Relaxed surfaces of Sr4Bi6O19 (I23)

Miller indices refer to the conventional cell with roughly a = 9.9 Å. A slab's termination, or an adsorbate's site, needn't be the most stable one. Unless it was free, the lattice is the bulk crystal's, which may come from another functional.

A (321) slab (24 Bi, 76 O and 16 Sr atoms), relaxed in r2SCAN with the first 46 atoms held:
116
Lattice="8.4152 0 0 -2.8051 20.9912 0 0 0 25.6811" pbc="T T F"
Bi -0.934 9.246 10.887
O 5.868 10.557 10.871
Bi -1.871 16.243 10.884
O 7.615 1.18 11.256
Bi 1.871 11.496 11.318
Sr 4.806 0.649 11.44
O 6.157 7.7 11.4
O 0.8 8.141 11.443
O 5.45 14.558 11.49
O 2.645 15.361 11.61
O 2.16 0.791 11.661
Bi 7.481 3.248 11.75
O -0.645 5.305 11.832
Sr 2.001 5.568 11.819
O 3.605 12.531 11.997
O 2.805 19.492 12.184
Sr 5.216 19.492 12.184
O 4.81 5.462 12.371
O 0.547 12.714 12.4
Bi 0.934 14.745 12.618
O 3.063 3.33 12.787
O -2.258 17.071 12.752
O 5.868 2.606 12.894
O -0.8 9.852 12.925
Bi 6.544 6.496 13.05
O 2.16 10.397 13.059
O 0.8 16.813 13.112
Sr 4.806 10.277 13.293
Bi 1.871 1.749 13.484
O 0.258 3.06 13.468
O 2.645 7.566 13.452
Bi 0.934 8.747 13.481
Bi 4.676 4 13.915
O -0.8 14.674 13.853
O 0.547 0.203 13.997
O 3.605 0.644 14.04
Sr 4.806 14.143 14.037
O -0.16 7.061 14.087
O 5.45 7.864 14.207
O 2.16 14.286 14.258
Bi -0.934 16.742 14.347
O -0.645 18.799 14.429
Sr 2.001 19.062 14.416
O 6.41 5.034 14.594
Sr -0.394 11.995 14.781
O 5.61 11.995 14.781
O 4.815 2.842 7.152
O 1.559 18.028 7.375
Bi 3.979 0.835 7.736
O 7.301 4.72 7.94
O 6.493 11.086 8.05
Bi 4.772 16.636 8.176
O -0.114 1.983 8.258
Sr 1.383 4.231 8.329
O 2.432 17.962 8.297
Bi 6.444 2.924 8.378
O 4.408 8.606 8.513
O 2.548 1.944 8.826
Bi -0.823 19.013 8.769
O 3.334 15.381 8.877
O -2.016 15.508 8.892
O 5.578 1.054 9.014
Bi 4.863 10.52 9.035
O -0.738 8.25 9.131
Sr 1.901 8.251 9.134
Sr 5.894 6.542 9.192
O 4.79 12.703 9.182
O 0.72 20.218 9.324
O 2.379 5.995 9.483
Sr -1.056 12.943 9.568
O -2.246 20.238 9.731
O 1.839 13.056 9.914
Bi 0.931 1.255 9.988
O 3.055 10.247 10.135
O 4.946 17.491 10.117
O 0.264 10.82 10.217
O 6.037 3.628 10.261
Bi 3.675 13.958 10.376
O -0.519 17.837 10.442
O 0.834 3.328 10.591
O -0.185 15.05 10.889
Sr 2.004 17.697 10.869
O 4.738 18.992 14.868
O 3.31 5.225 14.956
Bi 3.757 7.244 15.334
O 0.455 9.586 15.374
O 5.757 16.052 15.379
O 1.926 2.312 15.509
O 2.892 16.857 15.507
O 5 2.85 15.589
Sr 7.599 2.608 15.676
Bi -1.894 20.019 15.695
O 3.436 9.503 15.879
Bi 1.866 15.072 16.116
O 0.217 16.323 16.095
Bi 3.702 1.241 16.161
O 2.562 20.924 16.225
O 6.203 12.691 16.28
Bi 4.641 17.525 16.316
Sr 7.349 6.366 16.406
O 1.875 7.225 16.5
O 1.558 12.122 16.508
O 3.665 14.278 16.639
O -0.183 20.515 16.649
Sr 3.97 11.901 16.795
O 0.762 13.248 16.789
O 8.086 0.257 16.907
O 4.908 6.833 16.907
O 0.017 4.4 16.991
Bi 1.691 9.231 16.982
O -2.053 18.376 17.022
Sr 2.358 4.274 17.062
O 6.48 11.714 17.121
O 3.573 18.509 17.788
O 3.579 2.189 17.9
Bi 3.618 20.584 17.966

A (321) slab (24 Bi, 76 O and 16 Sr atoms), relaxed in r2SCAN with the first 46 atoms held:
116
Lattice="8.4152 0 0 -2.8051 20.9912 0 0 0 25.6811" pbc="T T F"
Bi -0.934 9.246 10.887
O 5.868 10.557 10.871
Bi -1.871 16.243 10.884
O 7.615 1.18 11.256
Bi 1.871 11.496 11.318
Sr 4.806 0.649 11.44
O 6.157 7.7 11.4
O 0.8 8.141 11.443
O 5.45 14.558 11.49
O 2.645 15.361 11.61
O 2.16 0.791 11.661
Bi 7.481 3.248 11.75
O -0.645 5.305 11.832
Sr 2.001 5.568 11.819
O 3.605 12.531 11.997
O 2.805 19.492 12.184
Sr 5.216 19.492 12.184
O 4.81 5.462 12.371
O 0.547 12.714 12.4
Bi 0.934 14.745 12.618
O 3.063 3.33 12.787
O -2.258 17.071 12.752
O 5.868 2.606 12.894
O -0.8 9.852 12.925
Bi 6.544 6.496 13.05
O 2.16 10.397 13.059
O 0.8 16.813 13.112
Sr 4.806 10.277 13.293
Bi 1.871 1.749 13.484
O 0.258 3.06 13.468
O 2.645 7.566 13.452
Bi 0.934 8.747 13.481
Bi 4.676 4 13.915
O -0.8 14.674 13.853
O 0.547 0.203 13.997
O 3.605 0.644 14.04
Sr 4.806 14.143 14.037
O -0.16 7.061 14.087
O 5.45 7.864 14.207
O 2.16 14.286 14.258
Bi -0.934 16.742 14.347
O -0.645 18.799 14.429
Sr 2.001 19.062 14.416
O 6.41 5.034 14.594
Sr -0.394 11.995 14.781
O 5.61 11.995 14.781
O 4.814 2.847 7.154
Bi 3.983 0.838 7.75
O 7.3 4.728 7.935
O 6.5 11.075 8.05
O 1.469 17.621 8.105
Bi 4.743 16.678 8.209
O 2.584 18.27 8.191
O -0.112 1.996 8.258
Sr 1.38 4.233 8.328
Bi 6.445 2.932 8.377
O 4.408 8.607 8.515
O 2.547 1.959 8.825
Bi -0.792 19.008 8.802
O 3.336 15.384 8.886
O -2.017 15.554 8.881
O 5.583 1.07 9.023
Bi 4.865 10.524 9.033
O -0.734 8.245 9.133
Sr 1.903 8.257 9.134
Sr 5.893 6.54 9.193
O 4.795 12.703 9.191
O 0.713 20.259 9.359
O 2.387 5.998 9.482
Sr -1.051 12.94 9.562
O -2.249 20.243 9.711
O 1.841 13.053 9.912
Bi 0.934 1.257 9.985
O 3.057 10.247 10.136
O 0.266 10.818 10.215
O 4.928 17.493 10.159
O 6.044 3.645 10.259
Bi 3.676 13.96 10.376
O -0.548 17.875 10.51
O 0.834 3.33 10.593
Sr 2.022 17.698 10.803
O -0.185 15.05 10.883
O 4.74 18.993 14.872
O 3.311 5.225 14.959
Bi 3.758 7.244 15.334
O 0.455 9.587 15.375
O 5.759 16.05 15.386
O 1.927 2.313 15.509
O 2.894 16.86 15.507
O 5 2.851 15.589
Sr 7.597 2.603 15.673
Bi -1.892 20.019 15.694
O 3.437 9.506 15.881
Bi 1.868 15.077 16.112
O 0.215 16.317 16.102
Bi 3.703 1.24 16.159
O 2.565 20.927 16.225
O 6.204 12.699 16.279
Bi 4.644 17.525 16.319
Sr 7.349 6.366 16.405
O 1.876 7.226 16.501
O 1.561 12.125 16.509
O 3.659 14.282 16.65
O -0.182 20.516 16.652
Sr 3.975 11.905 16.8
O 0.763 13.248 16.786
O 8.089 0.258 16.908
O 4.91 6.837 16.907
O 0.015 4.398 16.988
Bi 1.692 9.232 16.982
O -2.05 18.378 17.024
Sr 2.355 4.272 17.061
O 6.484 11.728 17.125
O 3.574 18.509 17.79
O 3.581 2.191 17.899
Bi 3.621 20.584 17.966

A (110) slab (24 Bi, 76 O and 16 Sr atoms), relaxed in r2SCAN with the first 44 atoms held:
116
Lattice="9.717 0 0 0 13.742 0 0 0 29.142" pbc="T T F"
Bi 0 1.144 12.28
Bi 4.859 8.015 12.28
O 1.732 2.015 13.03
O 6.591 8.886 13.03
Sr 3.466 0 13.104
Sr 8.325 6.871 13.104
O 7.985 1.895 13.15
O 3.126 8.766 13.15
O 6.953 4.601 13.286
O 2.094 11.472 13.286
Bi 4.859 4.58 13.427
O 2.764 4.72 13.406
Bi 0 11.451 13.427
O 7.623 11.591 13.406
O 4.859 2.456 13.591
O 0 4.415 13.591
O 0 9.327 13.591
O 4.859 11.286 13.591
O 4.943 6.615 13.841
O 0.085 13.486 13.841
Bi 1.618 3.435 14.571
Bi 8.099 3.435 14.571
Bi 3.241 10.306 14.571
Bi 6.476 10.306 14.571
O 4.943 0.256 15.301
O 0.085 7.127 15.301
O 0 2.456 15.551
O 4.859 4.415 15.551
O 4.859 9.327 15.551
O 0 11.286 15.551
O 2.764 2.151 15.736
Bi 4.859 2.291 15.715
O 7.623 9.022 15.736
Bi 0 9.162 15.715
O 6.953 2.27 15.856
O 2.094 9.141 15.856
Sr 8.325 0 16.038
O 7.985 4.976 15.992
Sr 3.466 6.871 16.038
O 3.126 11.847 15.992
O 1.732 4.856 16.112
O 6.591 11.727 16.112
Bi 0 5.727 16.862
Bi 4.859 12.598 16.862
Bi 1.801 10.427 7.577
Bi 7.738 10.366 7.621
O 5.354 10.608 7.78
O 0.048 9.597 8.185
O 4.905 7.031 8.329
O 1.668 2.169 8.417
O 8.953 0.581 8.617
O 7.11 8.739 8.724
O 1.513 12.182 8.722
Bi 9.509 2.671 8.819
O 7.163 3.101 8.847
O 9.708 4.69 8.937
Bi 4.962 8.984 8.878
O 2.838 9.297 8.975
O 3.155 4.629 9.222
O 7.853 11.662 9.241
Sr 3.042 0.489 9.255
Sr 8.219 6.538 9.366
O 6.888 4.275 9.565
O 5.417 0.202 9.902
Bi 4.7 5.601 9.924
Bi 9.524 12.75 9.875
O 5.01 9.604 10.836
O 9.469 2.709 10.923
O 1.33 0.069 11.034
O 6.176 6.752 11.035
Sr 6.475 2.173 11.118
Sr 1.375 4.888 11.071
O 3.471 6.968 11.08
O 4.701 0.18 11.196
O 9.702 6.912 11.183
Sr 1.384 8.839 11.166
Sr 6.291 11.927 11.193
O 0.044 11.158 11.325
O 8.257 13.666 11.31
O 4.8 4.114 11.441
O 9.659 9.628 17.701
O 3.398 0.076 17.832
O 4.903 2.584 17.817
Sr 1.432 1.815 17.949
O 9.56 13.562 17.946
Sr 6.242 4.903 17.976
O 4.844 6.83 17.959
Sr 1.617 11.569 18.024
O 8.329 6.774 18.062
O 1.317 6.99 18.107
Sr 6.234 8.854 18.071
O 6.189 13.673 18.108
O 4.611 11.033 18.219
O 0.151 4.138 18.306
Bi 9.558 8.141 19.218
O 0.559 13.54 19.24
Bi 4.666 0.992 19.267
O 2.03 9.467 19.577
Sr 3.36 7.204 19.776
O 2.994 2.08 19.901
O 8.014 9.113 19.92
Sr 7.9 13.253 19.887
O 7.697 4.445 20.167
O 4.849 9.052 20.205
Bi 0.104 4.758 20.264
O 2.304 10.641 20.295
Bi 4.651 11.071 20.323
O 6.372 1.56 20.42
O 2.252 5.003 20.418
O 4.095 13.161 20.524
O 6.526 11.573 20.725
O 0.046 6.711 20.813
O 4.906 4.145 20.957
O 0.495 3.134 21.362
Bi 2.88 3.376 21.521
Bi 6.66 3.315 21.565

A (321) slab (24 Bi, 76 O and 16 Sr atoms), relaxed in r2SCAN with the first 46 atoms held:
116
Lattice="8.4152 0 0 -2.8051 20.9912 0 0 0 25.6005" pbc="T T F"
O 4.81 17.348 10.85
O 0.8 3.318 11.038
Bi 3.739 13.993 10.976
O -0.645 17.894 10.984
Sr 2.001 17.773 11.218
Bi -0.934 9.246 11.409
O 5.868 10.557 11.393
O -0.16 15.063 11.377
Bi -1.871 16.243 11.407
O 7.615 1.18 11.778
Bi 1.871 11.496 11.84
O 6.157 7.7 11.922
Sr 4.806 0.649 11.962
O 0.8 8.141 11.966
O 5.45 14.558 12.013
O 2.645 15.361 12.132
O 2.16 0.791 12.184
Bi 7.481 3.248 12.273
Sr 2.001 5.568 12.342
O -0.645 5.305 12.355
O 3.605 12.531 12.519
O 2.805 19.492 12.707
Sr 5.216 19.492 12.707
O 4.81 5.462 12.894
O 0.547 12.714 12.923
Bi 0.934 14.745 13.14
O 3.063 3.33 13.31
O -2.258 17.071 13.275
O 5.868 2.606 13.417
O -0.8 9.852 13.447
Bi 6.544 6.496 13.573
O 2.16 10.397 13.581
O 0.8 16.813 13.635
Sr 4.806 10.277 13.815
Bi 1.871 1.749 14.006
O 0.258 3.06 13.99
O 2.645 7.566 13.974
Bi 0.934 8.747 14.004
Bi 4.676 4 14.437
O -0.8 14.674 14.375
O 0.547 0.203 14.519
O 3.605 0.644 14.563
O -0.16 7.061 14.61
Sr 4.806 14.143 14.559
O 5.45 7.864 14.729
O 2.16 14.286 14.781
O -0.619 20.151 7.618
Bi 6.64 8.74 7.965
O -2.259 18.002 8.091
Bi 3.866 0.397 8.249
O 7.693 4.639 8.183
O 3.162 10.217 8.295
O 4.643 3.834 8.351
O 2.82 18.061 8.436
O 7.136 5.802 8.462
O 6.401 10.729 8.525
O 1.669 17.489 8.607
O -0.133 2.003 8.77
Bi 4.71 16.684 8.844
Bi 6.343 2.847 8.89
Sr 2.121 4.072 8.892
O 5.092 8.364 9.266
Bi -0.942 19.052 9.269
O 2.59 1.686 9.358
O 3.327 15.21 9.354
O 5.519 1.087 9.536
O -0.432 8.404 9.519
O 6.306 15.453 9.463
Sr 2.112 8.326 9.648
Bi 4.575 10.626 9.615
O 4.91 12.693 9.806
O 0.895 19.995 9.868
O 2.745 5.987 10.114
Sr 5.164 5.993 10.244
Sr -1.04 12.949 10.172
O -2.293 20.214 10.303
O 1.942 12.979 10.4
Bi 0.891 1.25 10.498
O 6.158 3.691 10.741
O 0.264 10.816 10.734
O 3.184 10.027 11.119
Bi -0.928 16.737 14.959
Sr 2.085 19.109 15.027
O 6.407 5.012 15.06
O -0.645 18.775 15.106
Sr -0.343 12.031 15.174
O 3.269 5.289 15.319
O 5.572 11.991 15.349
O 4.723 18.917 15.693
Bi 3.744 7.275 15.832
O 0.434 9.572 15.906
O 5.742 16.087 15.888
O 2.146 2.342 16.092
O 2.746 16.944 16.235
Sr 7.476 2.336 16.291
O 4.864 3.051 16.3
O 3.436 9.461 16.412
Bi -1.927 20.031 16.39
Bi 3.891 1.132 16.518
O 5.689 0.304 16.59
Bi 1.898 15.102 16.636
O 0.081 16.062 16.729
Sr 7.254 6.319 16.915
O 1.857 7.203 17.01
O 1.639 12.039 16.953
Sr 4.104 11.915 17.13
O 0.827 13.149 17.245
O 3.675 14.25 17.158
Bi 4.735 17.386 17.174
O 0.011 20.542 17.205
Sr 2.148 4.499 17.319
O -0.102 4.359 17.423
O 4.841 6.761 17.412
O -0.004 0.475 17.454
Bi 1.678 9.234 17.503
O -1.889 18.436 17.708

A (110) slab (36 Bi, 114 O and 24 Sr atoms), relaxed in r2SCAN with the first 74 atoms held:
174
Lattice="9.717 0 0 0 13.742 0 0 0 36.013" pbc="T T F"
O 4.859 2.456 13.591
O 0 4.415 13.591
O 0 9.327 13.591
O 4.859 11.286 13.591
O 4.943 6.615 13.841
O 0.085 13.486 13.841
Bi 1.618 3.435 14.571
Bi 8.099 3.435 14.571
Bi 3.241 10.306 14.571
Bi 6.476 10.306 14.571
O 4.943 0.256 15.301
O 0.085 7.127 15.301
O 0 2.456 15.551
O 4.859 4.415 15.551
O 4.859 9.327 15.551
O 0 11.286 15.551
O 2.764 2.151 15.736
Bi 4.859 2.291 15.715
O 7.623 9.022 15.736
Bi 0 9.162 15.715
O 6.953 2.27 15.856
O 2.094 9.141 15.856
Sr 8.325 0 16.038
O 7.985 4.976 15.992
Sr 3.466 6.871 16.038
O 3.126 11.847 15.992
O 1.732 4.856 16.112
O 6.591 11.727 16.112
Bi 0 5.727 16.862
Bi 4.859 12.598 16.862
O 4.774 2.706 17.751
O 9.632 9.577 17.751
O 0 0 18.006
O 3.473 0 18.006
O 6.244 0 18.006
Sr 1.392 1.969 18.006
Sr 6.251 4.902 18.006
O 1.386 6.871 18.006
O 4.859 6.871 18.006
O 8.331 6.871 18.006
Sr 6.251 8.84 18.006
Sr 1.392 11.773 18.006
O 9.632 4.165 18.262
O 4.774 11.036 18.262
Bi 4.859 1.144 19.151
Bi 0 8.015 19.151
O 6.591 2.015 19.901
O 1.732 8.886 19.901
Sr 8.325 0 19.975
O 3.126 1.895 20.021
Sr 3.466 6.871 19.975
O 7.985 8.766 20.021
O 2.094 4.601 20.157
O 6.953 11.472 20.157
Bi 0 4.58 20.298
O 7.623 4.72 20.277
Bi 4.859 11.451 20.298
O 2.764 11.591 20.277
O 0 2.456 20.462
O 4.859 4.415 20.462
O 4.859 9.327 20.462
O 0 11.286 20.462
O 0.085 6.615 20.712
O 4.943 13.486 20.712
Bi 3.241 3.435 21.442
Bi 6.476 3.435 21.442
Bi 1.618 10.306 21.442
Bi 8.099 10.306 21.442
O 0.085 0.256 22.172
O 4.943 7.127 22.172
O 4.859 2.456 22.422
O 0 4.415 22.422
O 0 9.327 22.422
O 4.859 11.286 22.422
Bi 7.609 10.389 7.624
Bi 1.67 10.459 7.598
O 5.233 10.6 7.746
O 9.635 9.61 8.183
O 4.721 7.015 8.31
O 1.471 2.159 8.549
O 6.985 8.703 8.634
O 8.7 0.604 8.669
O 1.333 12.232 8.709
Bi 4.845 8.967 8.833
Bi 9.303 2.672 8.872
O 6.97 3.12 8.942
O 9.563 4.681 8.973
O 2.727 9.335 8.994
O 3.093 4.534 9.236
O 7.688 11.628 9.305
Sr 2.893 0.519 9.389
Sr 8.172 6.59 9.408
O 6.756 4.363 9.555
Bi 4.643 5.539 9.885
Bi 9.349 12.753 9.881
O 5.21 0.2 10.106
O 4.973 9.561 10.795
O 1.137 0.075 11.031
O 9.225 2.724 10.983
O 6.131 6.713 10.98
Sr 1.307 4.851 11.079
O 3.422 6.916 11.074
O 9.666 6.895 11.233
Sr 1.371 8.8 11.199
Sr 6.327 2.118 11.255
O 0.031 11.143 11.296
Sr 6.086 11.936 11.288
O 4.481 0.18 11.405
O 8.114 13.628 11.373
O 4.735 4.109 11.461
Bi 4.861 7.957 12.208
Bi 9.577 1.151 12.289
O 1.641 2.03 12.993
O 6.565 8.823 13.035
O 3.166 8.816 13.093
Sr 8.322 6.847 13.208
O 7.895 1.804 13.303
O 6.953 4.582 13.279
O 2.095 11.496 13.312
Sr 3.212 0.07 13.425
Bi 4.848 4.583 13.436
O 2.75 4.726 13.429
Bi 9.708 11.453 13.365
O 7.612 11.557 13.381
O 7.612 2.185 22.632
Bi 9.708 2.289 22.648
O 2.75 9.016 22.584
Bi 4.848 9.159 22.577
Sr 3.212 13.672 22.588
O 2.095 2.246 22.701
O 6.953 9.16 22.734
O 7.895 11.938 22.71
Sr 8.322 6.895 22.805
O 3.166 4.926 22.92
O 6.565 4.919 22.978
O 1.641 11.712 23.02
Bi 9.577 12.591 23.724
Bi 4.861 5.785 23.805
O 8.114 0.114 24.639
O 4.735 9.633 24.552
O 4.481 13.562 24.608
Sr 6.086 1.806 24.725
O 0.031 2.599 24.717
Sr 1.371 4.942 24.814
O 9.666 6.847 24.78
Sr 6.327 11.623 24.758
O 3.422 6.826 24.939
Sr 1.307 8.891 24.933
O 6.131 7.029 25.033
O 9.225 11.018 25.03
O 1.137 13.667 24.982
O 4.973 4.181 25.218
O 5.21 13.542 25.907
Bi 9.349 0.989 26.132
Bi 4.643 8.203 26.128
O 6.756 9.379 26.458
Sr 8.172 7.152 26.605
Sr 2.893 13.223 26.624
O 7.688 2.114 26.708
O 3.093 9.208 26.777
O 2.727 4.407 27.019
O 9.563 9.061 27.04
O 6.97 10.622 27.071
Bi 9.303 11.07 27.141
Bi 4.845 4.774 27.18
O 1.333 1.51 27.304
O 8.7 13.138 27.344
O 6.985 5.039 27.379
O 1.471 11.583 27.464
O 4.721 6.727 27.703
O 9.635 4.132 27.83
O 5.233 3.142 28.267
Bi 1.67 3.283 28.415
Bi 7.609 3.353 28.389
